Relaxed crystal structures

V2OCl2 (P-3m1), relaxed in r2SCAN+rVV10:
{"group": "P-3m1", "cell": {"a": 3.345, "c": 8.128}, "sites": [["O", "1a", 0, 0, 0], ["V", "2d", "1/3", "2/3", 0.1246], ["Cl", "2d", "2/3", "1/3", 0.3098]]}

V8O7Cl2 (P-3m1), relaxed in r2SCAN+rVV10:
{"group": "P-3m1", "cell": {"a": 3.199, "c": 21.674}, "sites": [["O", "1a", 0, 0, 0], ["V", "2d", "1/3", "2/3", 0.0512], ["O", "2d", "2/3", "1/3", 0.1022], ["V", "2c", 0, 0, 0.1531], ["O", "2d", "1/3", "2/3", 0.2044], ["V", "2d", "2/3", "1/3", 0.2564], ["O", "2c", 0, 0, 0.3057], ["V", "2d", "1/3", "2/3", 0.3557], ["Cl", "2d", "2/3", "1/3", 0.4281]]}

V9O8Cl2 (R-3m), relaxed in r2SCAN+rVV10:
{"group": "R-3m", "cell": {"a": 3.193, "c": 71.799}, "sites": [["V", "3a", 0, 0, 0], ["V", "6c", 0, 0, 0.3642], ["V", "6c", 0, 0, 0.2716], ["V", "6c", 0, 0, 0.093], ["V", "6c", 0, 0, 0.4563], ["O", "6c", 0, 0, 0.3179], ["O", "6c", 0, 0, 0.0463], ["O", "6c", 0, 0, 0.4106], ["O", "6c", 0, 0, 0.2255], ["Cl", "6c", 0, 0, 0.1449]]}

V4O4Cl (Pmmn), relaxed in r2SCAN+rVV10:
{"group": "Pmmn", "origin": 2, "cell": {"a": 4.112, "b": 3.188, "c": 16.272}, "sites": [["V", "2b", 0.25, 0.75, 0.0354], ["V", "2b", 0.25, 0.75, 0.8579], ["V", "2b", 0.25, 0.75, 0.2158], ["V", "2b", 0.25, 0.75, 0.6807], ["O", "2a", 0.25, 0.25, 0.9477], ["O", "2a", 0.25, 0.25, 0.1237], ["O", "2a", 0.25, 0.25, 0.7712], ["O", "2a", 0.25, 0.25, 0.293], ["Cl", "2a", 0.25, 0.25, 0.5774]]}

VCl2 (Pmmn), relaxed in r2SCAN+rVV10:
{"group": "Pmmn", "origin": 2, "cell": {"a": 11.743, "b": 3.49, "c": 6.146}, "sites": [["V", "4f", 0.3755, 0.25, 0.0882], ["Cl", "2a", 0.25, 0.25, 0.3937], ["Cl", "2b", 0.25, 0.75, 0.9069], ["Cl", "4f", 0.5002, 0.25, 0.7609]]}

V2BrCl3 (Pmmn), relaxed in r2SCAN+rVV10:
{"group": "Pmmn", "origin": 2, "cell": {"a": 11.761, "b": 3.531, "c": 6.36}, "sites": [["V", "4f", 0.3769, 0.25, 0.0918], ["Br", "2a", 0.25, 0.25, 0.4131], ["Cl", "2b", 0.25, 0.75, 0.9222], ["Cl", "4f", 0.4976, 0.25, 0.7701]]}

VCl2 (Pmma), relaxed in r2SCAN+rVV10:
{"group": "Pmma", "cell": {"a": 17.579, "b": 3.498, "c": 6.168}, "sites": [["V", "2b", 0, 0.5, 0], ["V", "4i", 0.3338, 0, 0.1724], ["Cl", "2e", 0.25, 0, 0.4769], ["Cl", "2f", 0.25, 0.5, 0.9919], ["Cl", "4i", 0.4167, 0, 0.8451], ["Cl", "4j", 0.4166, 0.5, 0.3234]]}

VCl2 (Pmmn), relaxed in r2SCAN+U:
{"group": "Pmmn", "origin": 2, "cell": {"a": 12.001, "b": 3.564, "c": 6.365}, "sites": [["V", "4f", 0.3767, 0.25, 0.0872], ["Cl", "2a", 0.25, 0.25, 0.3805], ["Cl", "2b", 0.25, 0.75, 0.9138], ["Cl", "4f", 0.501, 0.25, 0.7698]]}

V2OCl2 (P-6m2), relaxed in r2SCAN+rVV10:
{"group": "P-6m2", "cell": {"a": 3.236, "c": 9.022}, "sites": [["O", "1a", 0, 0, 0], ["V", "2h", "1/3", "2/3", 0.1354], ["Cl", "2i", "2/3", "1/3", 0.304]]}

VOCl2 (Imm2), relaxed in r2SCAN+rVV10:
{"group": "Imm2", "cell": {"a": 3.376, "b": 11.772, "c": 3.733}, "sites": [["V", "2a", 0, 0, 0], ["O", "2a", 0, 0, 0.4329], ["Cl", "4d", 0, 0.36, 0.4228]]}
